Relaxed structures from a DFT study of an O vacancy holding one H in amorphous In-Si oxide (In:Si = 5:1)

They can include metastable forms and reference structures, such as a clean host or a free molecule. Learned potentials proposed many of the starting structures, and made any amorphous part.

A periodic cell (HIn50O94Si10, charge +1), relaxed in r2SCAN:
155
Lattice="12.6234 0 0 0 12.6234 0 0 0 12.6234" pbc="T T T"
O 10.16 6.124 0.242
O 8.331 8.067 0.198
O 11.83 8.141 0.153
Si 11.234 4.937 0.286
Si 5.353 10.905 0.928
O 5.114 4.165 0.956
O 2.47 4.908 1.004
O 3.734 10.787 0.969
O 3.64 1.49 1.115
In 3.12 6.894 1.091
O 6.193 9.553 1.286
O 7.737 3.662 1.374
In 8.44 9.915 1.371
O 10.718 10.281 1.373
H 9.046 0.782 1.488
O 8.056 0.706 1.573
O 10.794 1.027 1.591
O 6.806 6.16 1.647
O 11.582 4.374 1.734
O 0.93 10.255 1.679
In 12.197 11.944 1.657
Si 6.457 4.575 1.807
In 8.964 6.793 1.758
O 5.636 12.074 2.065
In 3.567 3.262 2.169
In 12.312 8.619 2.173
In 0.743 5.023 2.509
In 3.584 12.538 2.523
O 1.38 7.078 2.658
O 1.476 0.177 2.818
O 10.92 7.106 2.849
O 4.171 7.453 2.753
In 7.462 2.264 2.958
In 6.084 8.154 3.002
O 1.768 3.374 3.1
O 8.249 8.208 3.116
O 6.069 3.993 3.317
In 7.335 11.694 3.359
In 10.7 1.388 3.577
O 11.771 12.107 3.712
O 3.307 10.85 3.815
O 3.722 1.572 3.954
O 9.234 2.899 4.016
O 5.947 10.078 4.043
O 12.241 9.517 4.151
In 1.155 11.156 4.246
O 9.466 5.555 4.284
Si 10.99 6.313 4.265
In 2.898 7.302 4.338
O 6.718 0.975 4.421
In 1.576 1.781 4.41
O 12.194 5.244 4.37
O 9.253 0.015 4.476
In 10.451 10.792 4.598
O 6.466 6.791 4.651
Si 4.528 10.368 4.798
O 12.034 2.198 4.936
O 3.667 5.431 5.02
Si 9.179 4.115 5.111
In 8.294 7.563 5.212
In 5.879 4.971 5.356
O 4.147 8.888 5.403
O 10.982 7.322 5.537
O 9.082 9.554 5.562
O 1.093 0.186 5.741
In 4.83 1.315 5.719
O 1.801 3.504 5.817
O 7.73 4.031 5.816
O 4.699 11.624 5.835
O 1.831 7.39 6.047
In 0.159 8.587 5.99
O 4.571 3.435 6.137
Si 3.162 4.315 6.125
O 1.643 10.116 6.085
In 8.157 0.73 6.159
In 12.345 4.02 6.176
O 10.178 4.11 6.379
In 11.763 0.737 6.517
O 11.272 11.324 6.457
O 7.401 11.415 6.529
O 6.931 8.846 6.748
Si 8.073 9.987 6.787
O 8.697 6.759 7.107
O 3.344 0.97 7.238
O 6.382 1.118 7.234
In 3.304 8.661 7.288
In 2.202 11.802 7.261
O 9.817 0.971 7.409
O 12.396 5.678 7.446
O 2.977 4.942 7.631
O 12.389 2.431 7.659
O 6.421 5.442 7.676
In 10.715 6.865 7.796
In 5.598 11.63 7.794
O 11.837 8.679 7.908
In 8.465 4.671 7.989
O 8.87 9.999 8.2
O 3.671 10.594 8.192
In 6.762 7.483 8.276
In 10.898 10.538 8.318
O 4.66 7.42 8.608
O 0.644 11.11 8.618
O 2.09 7.83 8.748
In 4.686 5.166 8.836
In 1.286 5.831 8.776
In 3.42 1.754 9.161
Si 0.193 2.451 9.222
In 6.612 1.708 9.286
O 8.374 2.997 9.278
O 5.016 3.12 9.261
O 9.793 5.787 9.308
O 1.371 1.307 9.439
O 6.095 10.309 9.376
O 4.899 0.289 9.511
In 9.705 0.981 9.541
In 0.783 9.159 9.516
O 0.701 3.9 9.702
O 7.832 0.03 9.834
O 10.84 11.739 10.002
O 11.628 1.771 10.108
O 7.359 7.872 10.23
In 7.97 10.014 10.224
O 0.004 7.29 10.319
O 2.653 5.66 10.362
O 9.953 8.921 10.395
In 0.358 12.202 10.388
In 3.588 7.552 10.515
In 4.368 11.11 10.457
O 5.308 5.451 10.808
O 3.027 9.539 10.767
In 9.299 6.979 10.986
O 3.179 2.689 11.184
O 0.225 10.191 11.26
O 2.464 12.073 11.316
O 6.687 2.195 11.492
In 5.073 3.513 11.52
In 8.508 3.453 11.544
In 1.725 4.267 11.63
O 7.943 5.409 11.558
O 9.371 1.479 11.664
O 10.635 3.81 11.932
Si 0.23 7.252 11.913
In 10.808 10.044 11.881
In 7.617 0.221 12.007
In 6.479 6.852 12.005
O 8.665 10.913 12.051
O 5.826 11.514 12.098
O 0.031 5.639 12.317
O 1.74 7.74 12.334
O 0.049 0.142 12.404
In 2.118 1.204 12.393
In 11.397 1.894 12.376
O 4.575 7.582 12.371
In 2.026 10.182 12.508
O 0.722 2.731 12.576

A periodic cell (HIn50O94Si10, charge +1), relaxed in HSE06:
155
Lattice="12.6234 0 0 0 12.6234 0 0 0 12.6234" pbc="T T T"
O 10.168 6.148 0.246
O 8.312 8.08 0.208
O 11.87 8.134 0.18
Si 11.235 4.955 0.293
Si 5.33 10.934 0.94
O 5.111 4.114 0.987
O 2.459 4.91 0.996
O 3.713 10.826 0.977
O 3.571 1.468 1.126
In 3.126 6.886 1.098
O 6.156 9.574 1.287
In 8.411 9.942 1.339
O 10.7 10.288 1.35
O 7.725 3.616 1.354
O 8.06 0.711 1.546
H 9.043 0.778 1.466
O 10.812 1.047 1.596
O 6.822 6.12 1.621
O 0.903 10.263 1.63
In 12.175 11.942 1.646
O 11.6 4.413 1.739
In 8.959 6.82 1.75
Si 6.47 4.542 1.807
In 3.506 3.256 2.108
O 5.61 12.09 2.082
In 12.339 8.619 2.191
In 0.747 5.034 2.529
In 3.558 12.535 2.547
O 1.394 7.074 2.676
O 4.165 7.465 2.754
O 1.461 0.174 2.855
O 10.919 7.128 2.86
In 7.486 2.249 2.957
In 6.07 8.176 3.002
O 1.773 3.392 3.122
O 8.216 8.179 3.13
O 6.138 3.99 3.332
In 7.317 11.683 3.335
In 10.702 1.385 3.579
O 11.75 12.095 3.692
O 3.289 10.86 3.843
O 3.706 1.548 3.98
O 9.239 2.907 4.023
O 5.924 10.079 4.044
O 12.245 9.53 4.149
O 9.479 5.567 4.292
Si 10.995 6.324 4.266
In 1.129 11.192 4.275
O 6.736 0.96 4.408
In 1.581 1.788 4.425
O 12.195 5.251 4.373
In 2.921 7.305 4.354
O 9.266 0.022 4.485
In 10.441 10.803 4.604
O 6.426 6.801 4.663
Si 4.516 10.376 4.812
O 12.035 2.2 4.93
O 3.672 5.436 5.024
Si 9.192 4.127 5.111
In 8.253 7.563 5.212
In 5.887 4.957 5.324
O 4.136 8.903 5.429
O 11.026 7.326 5.539
O 9.079 9.553 5.565
In 4.821 1.303 5.728
O 1.081 0.208 5.766
O 1.809 3.518 5.828
O 7.748 4.068 5.825
O 4.72 11.625 5.845
In 0.173 8.595 5.979
O 4.579 3.437 6.117
Si 3.176 4.321 6.126
O 1.852 7.424 6.054
O 1.614 10.141 6.08
In 8.152 0.7 6.155
In 12.352 4.03 6.177
O 10.195 4.117 6.373
O 11.264 11.361 6.442
In 11.752 0.768 6.517
O 7.415 11.399 6.576
O 6.947 8.833 6.775
Si 8.089 9.971 6.808
O 8.71 6.754 7.074
O 6.38 1.108 7.218
O 3.342 0.946 7.253
In 3.319 8.655 7.316
In 2.199 11.79 7.266
O 9.806 0.993 7.393
O 12.415 5.679 7.455
O 3.007 4.952 7.629
O 12.396 2.442 7.657
O 6.431 5.444 7.71
In 10.721 6.858 7.758
In 5.601 11.623 7.804
O 11.821 8.691 7.89
In 8.467 4.683 7.981
O 8.899 9.972 8.212
O 3.68 10.583 8.182
In 6.75 7.466 8.283
In 10.904 10.569 8.281
O 4.655 7.409 8.638
O 0.656 11.095 8.62
In 1.316 5.829 8.764
O 2.086 7.851 8.773
In 4.699 5.146 8.857
In 3.412 1.722 9.17
Si 0.191 2.46 9.222
In 6.611 1.725 9.262
O 8.36 3.022 9.266
O 4.991 3.091 9.252
O 9.79 5.811 9.274
O 1.357 1.308 9.45
O 6.126 10.328 9.392
O 4.9 0.276 9.508
In 9.709 0.999 9.522
In 0.717 9.137 9.489
O 0.723 3.902 9.687
O 7.836 0.083 9.814
O 10.854 11.771 9.94
O 11.61 1.815 10.1
O 7.359 7.843 10.226
In 7.986 9.961 10.23
O 0.001 7.293 10.332
O 2.659 5.661 10.359
O 9.947 8.893 10.435
In 0.347 12.188 10.379
In 3.568 7.56 10.531
In 4.404 11.111 10.472
O 5.339 5.379 10.817
O 3.107 9.549 10.828
In 9.301 6.953 10.974
O 3.179 2.682 11.192
O 0.218 10.176 11.236
O 2.442 12.076 11.3
O 6.692 2.193 11.473
In 8.506 3.443 11.531
In 5.071 3.471 11.532
O 9.376 1.487 11.646
In 1.721 4.264 11.617
O 7.972 5.401 11.557
Si 0.249 7.246 11.918
In 10.828 9.983 11.906
In 7.628 0.222 11.973
O 10.619 3.815 11.97
In 6.483 6.801 11.997
O 8.652 10.91 12.018
O 5.816 11.547 12.118
O 0.03 5.635 12.3
O 1.763 7.719 12.327
O 0.028 0.14 12.39
In 2.094 1.196 12.367
In 11.391 1.899 12.369
O 4.583 7.502 12.364
O 0.719 2.727 12.549
In 2.026 10.21 12.49

A periodic cell (HIn50O94Si10, charge +1), relaxed in r2SCAN:
155
Lattice="12.6234 0 0 0 12.6234 0 0 0 12.6234" pbc="T T T"
O 11.846 8.171 0.128
Si 11.253 4.977 0.233
O 10.196 6.178 0.181
O 8.385 8.134 0.268
O 3.705 10.712 0.936
Si 5.318 10.83 0.932
O 5.133 4.237 0.975
O 2.467 4.918 0.993
O 3.636 1.504 1.114
In 3.091 6.908 1.078
In 8.456 10.06 1.246
O 6.174 9.485 1.309
O 10.756 10.326 1.329
O 7.777 3.757 1.36
O 11.063 1.137 1.629
O 7.89 0.651 1.697
O 11.561 4.447 1.701
O 6.847 6.232 1.72
In 8.995 6.776 1.719
O 0.934 10.269 1.681
In 12.24 11.992 1.662
Si 6.485 4.632 1.824
In 12.286 8.652 2.149
O 5.542 11.974 2.095
In 3.553 3.284 2.15
In 0.722 5.031 2.499
In 3.561 12.547 2.523
O 1.347 7.091 2.636
O 1.469 0.171 2.826
O 4.146 7.396 2.756
In 7.463 2.268 2.892
O 10.845 7.14 2.859
In 6.011 8.174 3.047
O 1.754 3.393 3.094
O 6.108 4.015 3.319
O 8.238 8.105 3.303
In 7.326 11.812 3.277
H 8.599 9.01 3.36
In 10.614 1.348 3.555
O 11.751 12.095 3.735
O 3.298 10.831 3.79
O 3.693 1.586 3.947
O 9.189 2.88 4.062
O 12.222 9.496 4.148
O 5.977 10.093 4.055
In 1.145 11.146 4.242
O 9.425 5.556 4.31
Si 10.942 6.328 4.276
In 2.858 7.29 4.324
In 1.532 1.787 4.387
O 12.156 5.266 4.355
O 6.695 1.024 4.456
O 9.186 12.566 4.461
In 10.459 10.785 4.64
O 6.429 6.791 4.67
Si 4.529 10.379 4.775
O 11.982 2.186 4.921
O 3.639 5.415 4.996
Si 9.149 4.108 5.139
In 5.848 4.95 5.331
In 8.225 7.461 5.41
O 4.148 8.888 5.37
O 9.025 9.535 5.527
O 10.942 7.321 5.558
O 1.077 0.194 5.735
In 4.831 1.323 5.7
O 1.777 3.501 5.815
O 4.667 11.638 5.808
O 7.707 4.084 5.862
O 1.819 7.383 6.038
In 0.14 8.569 5.988
O 4.556 3.435 6.135
Si 3.141 4.309 6.113
O 1.623 10.108 6.077
In 8.119 0.72 6.16
In 12.312 4.013 6.153
O 10.157 4.115 6.401
In 11.737 0.743 6.513
O 11.25 11.328 6.49
O 7.34 11.405 6.518
O 6.939 8.807 6.775
Si 8.042 9.996 6.769
O 3.371 0.96 7.247
In 2.189 11.816 7.24
O 6.368 1.117 7.275
O 8.73 6.763 7.26
In 3.302 8.676 7.259
O 9.78 0.97 7.414
O 12.402 5.673 7.427
O 12.376 2.436 7.647
O 2.981 4.944 7.617
O 6.436 5.502 7.729
In 5.538 11.667 7.782
In 10.759 6.855 7.887
O 11.843 8.685 7.909
In 8.455 4.689 8.046
O 8.85 10.043 8.175
O 3.648 10.601 8.165
In 10.886 10.523 8.349
In 6.731 7.539 8.389
O 4.639 7.444 8.616
O 0.64 11.138 8.601
In 1.302 5.834 8.745
O 2.086 7.83 8.709
In 4.684 5.176 8.835
In 3.437 1.775 9.159
Si 0.193 2.469 9.206
In 6.617 1.688 9.342
O 8.372 3.008 9.314
O 5.04 3.137 9.271
O 6.068 10.324 9.338
O 1.387 1.339 9.425
O 9.823 5.78 9.393
O 4.897 0.303 9.543
In 0.831 9.195 9.49
In 9.698 0.999 9.567
O 0.702 3.919 9.679
O 7.84 0.024 9.934
O 10.844 11.761 10.005
O 11.637 1.78 10.097
In 7.953 10.201 10.194
O 2.668 5.67 10.335
O 0.004 7.327 10.286
O 7.353 7.981 10.311
O 9.945 9 10.365
In 0.373 12.235 10.364
In 3.573 7.569 10.51
In 4.382 11.124 10.492
O 3.005 9.557 10.72
O 5.319 5.496 10.804
In 9.293 7.066 10.989
O 3.203 2.718 11.184
O 0.243 10.213 11.226
O 2.492 12.091 11.303
O 6.703 2.247 11.527
In 5.089 3.561 11.53
In 8.522 3.52 11.562
In 1.736 4.284 11.605
O 7.94 5.488 11.61
O 9.389 1.54 11.686
In 10.841 10.107 11.845
O 10.656 3.845 11.891
Si 0.235 7.28 11.877
In 6.462 6.911 12.024
O 8.713 11.006 12.018
O 5.855 11.446 12.126
In 7.672 0.33 12.198
O 0.055 5.666 12.274
O 1.749 7.759 12.295
O 0.086 0.158 12.368
In 2.126 1.224 12.37
In 11.415 1.925 12.375
O 4.554 7.61 12.375
In 2.004 10.19 12.485
O 0.741 2.761 12.556

A periodic cell (HIn50O94Si10, charge +1), relaxed in HSE06:
155
Lattice="12.6234 0 0 0 12.6234 0 0 0 12.6234" pbc="T T T"
Si 11.254 4.991 0.236
O 10.183 6.179 0.19
O 11.86 8.164 0.159
O 8.397 8.157 0.298
O 3.684 10.74 0.947
Si 5.296 10.85 0.942
O 5.129 4.197 0.958
O 2.451 4.926 0.978
O 3.574 1.484 1.125
In 3.087 6.906 1.081
In 8.45 10.079 1.242
O 7.768 3.692 1.302
O 6.14 9.5 1.31
O 10.752 10.344 1.318
O 11.083 1.16 1.643
O 0.914 10.281 1.642
O 7.872 0.644 1.677
O 11.584 4.475 1.7
O 6.875 6.181 1.676
In 9.003 6.812 1.727
In 12.234 12.001 1.663
Si 6.502 4.589 1.77
In 3.489 3.293 2.059
O 5.518 11.985 2.109
In 12.302 8.667 2.163
In 0.722 5.039 2.526
In 3.54 12.544 2.548
O 1.356 7.083 2.657
O 4.136 7.407 2.753
O 1.454 0.171 2.858
In 7.489 2.247 2.885
O 10.847 7.161 2.874
In 5.986 8.208 3.035
O 1.775 3.414 3.118
O 6.151 3.983 3.27
O 8.201 8.092 3.321
In 7.317 11.81 3.252
H 8.556 8.993 3.389
In 10.622 1.359 3.563
O 11.731 12.097 3.727
O 3.28 10.842 3.82
O 3.675 1.544 3.985
O 9.187 2.902 4.06
O 12.23 9.522 4.146
O 5.952 10.093 4.056
O 9.441 5.582 4.327
Si 10.955 6.343 4.286
In 2.87 7.295 4.332
In 1.122 11.184 4.275
O 6.709 1.013 4.45
In 1.548 1.797 4.407
O 12.147 5.256 4.358
O 9.191 12.578 4.456
In 10.448 10.795 4.642
O 6.373 6.793 4.652
Si 4.516 10.384 4.789
O 11.986 2.19 4.924
O 3.632 5.412 4.98
Si 9.137 4.132 5.139
In 5.824 4.911 5.19
In 8.156 7.436 5.418
O 4.138 8.899 5.392
O 9.027 9.523 5.523
O 11.021 7.331 5.561
In 4.831 1.304 5.709
O 1.069 0.215 5.761
O 1.781 3.516 5.833
O 7.684 4.158 5.831
O 4.689 11.634 5.822
O 1.837 7.416 6.04
In 0.158 8.59 5.98
O 4.569 3.44 6.099
Si 3.155 4.312 6.109
O 1.604 10.136 6.077
In 8.118 0.682 6.158
In 12.3 4.013 6.159
O 10.139 4.101 6.402
In 11.728 0.762 6.512
O 11.244 11.353 6.475
O 7.357 11.377 6.553
O 6.963 8.78 6.805
Si 8.066 9.971 6.784
O 8.784 6.748 7.207
In 2.19 11.81 7.25
O 3.372 0.944 7.257
O 6.372 1.094 7.266
In 3.311 8.671 7.28
O 9.772 0.967 7.405
O 12.412 5.659 7.442
O 12.373 2.436 7.648
O 3.027 4.958 7.61
In 5.546 11.649 7.791
O 6.515 5.53 7.869
In 10.78 6.868 7.856
O 11.844 8.705 7.901
In 8.487 4.719 8.074
O 8.88 10.016 8.183
O 3.657 10.59 8.154
In 10.898 10.55 8.321
In 6.715 7.555 8.437
O 4.631 7.435 8.64
O 0.654 11.13 8.61
In 1.333 5.828 8.722
O 2.079 7.842 8.719
In 4.723 5.156 8.838
In 3.437 1.74 9.166
Si 0.195 2.466 9.204
In 6.628 1.688 9.322
O 8.379 3.015 9.308
O 5.027 3.105 9.255
O 1.38 1.332 9.427
O 9.839 5.834 9.379
O 6.096 10.328 9.351
O 4.902 0.283 9.537
In 0.8 9.186 9.482
In 9.703 1.01 9.558
O 0.723 3.913 9.66
O 7.852 0.048 9.928
O 10.854 11.775 9.966
O 11.631 1.8 10.093
In 7.975 10.187 10.205
O 2.644 5.681 10.34
O 0 7.356 10.304
O 7.347 7.977 10.343
O 9.924 8.999 10.412
In 0.36 12.227 10.362
In 3.552 7.568 10.518
In 4.405 11.119 10.504
O 5.306 5.439 10.814
O 3.047 9.558 10.753
In 9.289 7.063 10.996
O 3.199 2.709 11.183
O 0.238 10.209 11.217
O 2.48 12.09 11.289
O 6.708 2.236 11.5
In 5.088 3.516 11.514
In 8.524 3.51 11.557
In 1.723 4.282 11.586
O 7.949 5.478 11.575
O 9.398 1.545 11.679
O 10.648 3.846 11.92
Si 0.24 7.286 11.887
In 10.854 10.073 11.868
In 6.449 6.853 12.004
O 8.699 11.015 12.015
O 5.832 11.464 12.139
In 7.685 0.334 12.18
In 2.11 1.214 12.343
O 0.045 5.67 12.255
O 1.753 7.757 12.309
O 0.074 0.161 12.362
In 11.415 1.93 12.379
O 4.553 7.547 12.365
O 0.745 2.756 12.534
In 2.004 10.21 12.471

A periodic cell (HIn50O94Si10, charge +1), relaxed in r2SCAN:
155
Lattice="12.6234 0 0 0 12.6234 0 0 0 12.6234" pbc="T T T"
Si 11.285 4.984 0.231
O 10.206 6.166 0.203
O 8.18 7.831 0.282
O 11.787 8.277 0.26
O 5.391 3.808 0.937
O 3.661 10.8 0.943
Si 5.279 10.875 0.875
O 2.654 4.907 1.027
O 3.636 1.462 1.144
In 3.211 6.914 1.072
O 6.053 9.481 1.227
O 10.748 10.813 1.18
H 10.064 11.501 1.206
In 8.191 9.685 1.338
O 11.119 1.149 1.614
O 6.015 6.324 1.594
O 7.884 0.88 1.673
O 11.568 4.377 1.679
O 0.906 10.241 1.729
In 12.464 12.115 1.695
In 8.93 6.479 1.806
Si 6.252 4.774 1.936
O 7.862 4.483 1.997
O 5.582 12.003 2.033
In 3.699 3.204 2.264
In 12.498 8.473 2.266
In 0.756 4.926 2.481
In 3.593 12.521 2.546
O 1.352 6.958 2.706
O 3.951 7.79 2.76
O 1.514 0.168 2.891
In 7.418 2.44 2.936
O 10.923 7.089 2.866
O 8.163 8.01 3.045
In 5.963 8.135 3.01
O 1.822 3.333 3.082
In 7.381 11.882 3.16
O 5.697 4.027 3.338
In 10.628 1.334 3.535
O 11.77 12.079 3.728
O 3.313 10.85 3.84
O 3.722 1.552 3.975
O 9.229 2.867 4.034
O 5.987 10.089 4.002
O 12.271 9.473 4.162
O 9.481 5.555 4.307
Si 11.011 6.3 4.282
In 1.167 11.123 4.29
O 6.728 1.075 4.427
In 1.564 1.787 4.433
O 12.178 5.186 4.367
In 2.842 7.291 4.361
O 9.2 12.535 4.412
O 6.38 6.755 4.626
In 10.466 10.742 4.58
Si 4.575 10.363 4.78
O 11.99 2.161 4.922
Si 9.157 4.107 5.092
O 3.612 5.444 5.077
In 8.22 7.528 5.173
In 5.802 4.977 5.417
O 4.175 8.896 5.412
O 9.067 9.511 5.51
O 11.025 7.294 5.564
In 4.869 1.312 5.711
O 7.678 4.053 5.733
O 1.097 0.177 5.755
O 1.754 3.502 5.828
O 4.743 11.624 5.816
In 0.133 8.581 6.043
In 8.153 0.688 6.119
O 1.797 7.379 6.068
O 1.639 10.098 6.135
O 4.521 3.423 6.168
In 12.287 3.993 6.18
Si 3.115 4.302 6.156
O 10.113 4.071 6.396
O 11.291 11.272 6.432
In 11.759 0.707 6.49
O 7.424 11.387 6.562
O 6.934 8.813 6.716
Si 8.085 9.949 6.762
O 8.68 6.737 7.066
O 3.377 0.965 7.218
O 6.418 1.098 7.241
In 3.265 8.684 7.255
In 2.2 11.826 7.281
O 9.82 0.864 7.404
O 12.326 5.636 7.493
O 12.368 2.416 7.653
O 2.942 4.894 7.678
O 6.396 5.448 7.665
In 10.668 6.863 7.822
In 5.592 11.608 7.769
In 8.434 4.669 7.917
O 11.814 8.662 7.955
O 8.883 9.928 8.18
O 3.656 10.602 8.187
In 6.739 7.503 8.287
In 10.895 10.533 8.299
O 4.631 7.407 8.56
O 0.616 11.138 8.611
O 2.041 7.824 8.704
In 4.676 5.149 8.847
In 1.253 5.822 8.775
In 3.487 1.778 9.124
Si 0.236 2.444 9.198
O 8.426 2.957 9.172
O 5.115 3.11 9.242
In 6.667 1.617 9.299
O 9.686 5.784 9.325
O 6.06 10.27 9.341
O 1.441 1.323 9.375
O 4.933 0.278 9.486
In 9.752 0.905 9.547
In 0.819 9.202 9.544
O 0.716 3.89 9.71
O 7.891 12.579 9.933
O 10.836 11.677 10.03
O 11.704 1.695 10.09
In 7.925 10.092 10.218
O 7.298 7.86 10.251
O 2.615 5.724 10.362
O 12.615 7.405 10.419
In 3.558 7.604 10.419
In 4.337 11.113 10.441
In 0.413 12.238 10.38
O 9.845 8.908 10.464
O 2.903 9.559 10.687
O 5.269 5.433 10.823
In 9.2 6.967 11.028
O 3.258 2.72 11.144
In 8.659 3.487 11.273
O 0.218 10.247 11.277
O 2.516 12.096 11.259
O 6.83 2.199 11.444
In 5.189 3.474 11.499
O 9.473 1.513 11.643
In 1.818 4.315 11.647
O 7.901 5.329 11.683
O 10.746 3.876 11.813
In 10.787 10.134 11.791
In 6.38 6.838 12.014
Si 0.198 7.37 12.011
O 8.6 10.87 12.118
O 5.793 11.479 12.066
In 7.707 0.297 12.182
O 4.498 7.689 12.249
In 2.205 1.25 12.336
O 0.199 0.228 12.372
In 11.488 1.962 12.37
O 0.095 5.736 12.388
O 1.691 7.85 12.501
In 1.991 10.151 12.519
O 0.811 2.81 12.581

A periodic cell (HIn50O94Si10, charge +1), relaxed in HSE06:
155
Lattice="12.6234 0 0 0 12.6234 0 0 0 12.6234" pbc="T T T"
Si 11.283 4.999 0.242
O 10.188 6.167 0.227
O 8.16 7.84 0.277
O 11.784 8.283 0.274
O 5.346 3.831 0.921
Si 5.248 10.885 0.889
O 2.616 4.912 1.031
O 3.632 10.812 0.957
In 3.187 6.905 1.065
O 10.742 10.858 1.129
O 3.587 1.459 1.171
O 6.011 9.482 1.218
H 10.044 11.525 1.151
In 8.141 9.706 1.296
O 7.854 0.889 1.643
O 11.14 1.174 1.629
O 6.088 6.309 1.589
O 11.605 4.397 1.678
O 0.878 10.247 1.708
In 12.457 12.121 1.695
In 8.897 6.496 1.799
Si 6.248 4.752 1.924
O 7.847 4.425 1.989
O 5.552 11.998 2.055
In 3.687 3.203 2.26
In 12.502 8.477 2.278
In 0.77 4.933 2.5
In 3.573 12.52 2.568
O 1.348 6.965 2.733
O 3.972 7.705 2.759
O 1.498 0.163 2.919
In 7.45 2.433 2.937
O 10.933 7.101 2.876
In 5.963 8.128 3.006
O 1.842 3.352 3.117
O 8.151 7.991 3.056
In 7.394 11.892 3.108
O 5.674 4.019 3.318
In 10.646 1.332 3.546
O 11.756 12.072 3.721
O 3.298 10.856 3.863
O 3.713 1.536 3.997
O 9.249 2.868 4.034
O 5.962 10.06 3.99
O 12.271 9.489 4.172
O 9.496 5.556 4.3
Si 11.02 6.301 4.278
In 1.148 11.144 4.315
O 6.746 1.076 4.413
In 1.571 1.791 4.449
O 12.18 5.18 4.372
In 2.857 7.278 4.366
O 9.202 12.535 4.405
O 6.367 6.759 4.643
In 10.468 10.754 4.607
Si 4.57 10.356 4.78
O 11.996 2.161 4.931
Si 9.167 4.114 5.083
O 3.618 5.443 5.096
In 8.204 7.529 5.173
In 5.805 4.962 5.383
O 4.159 8.896 5.418
O 9.075 9.51 5.52
O 11.06 7.286 5.564
In 4.871 1.296 5.714
O 7.686 4.07 5.708
O 1.087 0.191 5.776
O 4.772 11.61 5.816
O 1.762 3.505 5.85
In 0.147 8.577 6.034
In 8.15 0.659 6.112
O 1.815 7.401 6.063
O 1.618 10.113 6.137
O 4.532 3.42 6.159
In 12.293 4.003 6.185
Si 3.127 4.297 6.166
O 10.116 4.079 6.39
O 11.274 11.315 6.448
In 11.752 0.736 6.504
O 7.439 11.372 6.601
O 6.96 8.8 6.742
Si 8.106 9.937 6.783
O 8.707 6.73 7.039
O 3.387 0.936 7.226
O 6.419 1.083 7.227
In 3.272 8.679 7.259
In 2.2 11.815 7.282
O 9.807 0.894 7.398
O 12.344 5.635 7.505
O 12.368 2.427 7.658
O 2.968 4.89 7.688
O 6.424 5.445 7.667
In 10.685 6.867 7.802
In 5.591 11.598 7.775
In 8.459 4.683 7.907
O 11.821 8.668 7.939
O 8.912 9.918 8.193
O 3.659 10.589 8.177
In 6.738 7.481 8.285
In 10.917 10.533 8.292
O 4.637 7.391 8.565
O 0.636 11.133 8.628
O 2.05 7.827 8.706
In 4.711 5.125 8.829
In 1.277 5.815 8.772
In 3.485 1.748 9.129
Si 0.237 2.447 9.202
O 8.411 2.991 9.167
O 5.097 3.084 9.229
In 6.669 1.631 9.276
O 9.692 5.82 9.307
O 1.437 1.325 9.375
O 6.072 10.292 9.361
O 4.937 0.268 9.481
In 9.757 0.901 9.541
In 0.841 9.207 9.548
O 0.723 3.89 9.705
O 7.893 0.006 9.922
O 10.847 11.674 10.011
O 11.701 1.699 10.085
O 7.295 7.84 10.238
In 7.928 10.048 10.218
O 2.589 5.74 10.386
O -0.001 7.449 10.43
In 3.563 7.597 10.41
In 0.415 12.24 10.386
O 9.826 8.899 10.503
In 4.344 11.118 10.453
O 2.93 9.553 10.71
O 5.288 5.395 10.794
In 9.198 6.957 11.029
O 3.257 2.716 11.146
In 8.658 3.484 11.261
O 0.223 10.252 11.271
O 2.513 12.103 11.254
O 6.83 2.212 11.43
In 5.18 3.456 11.488
O 9.477 1.522 11.632
In 1.807 4.314 11.646
O 7.917 5.328 11.674
O 10.73 3.88 11.845
In 10.799 10.127 11.784
In 6.381 6.803 12.001
Si 0.194 7.388 12.018
O 8.569 10.88 12.086
O 5.757 11.498 12.086
In 7.705 0.308 12.152
O 4.492 7.611 12.239
In 2.201 1.251 12.329
O 0.196 0.233 12.372
In 11.486 1.967 12.375
O 0.074 5.753 12.364
O 0.809 2.801 12.55
O 1.68 7.864 12.529
In 1.982 10.158 12.519
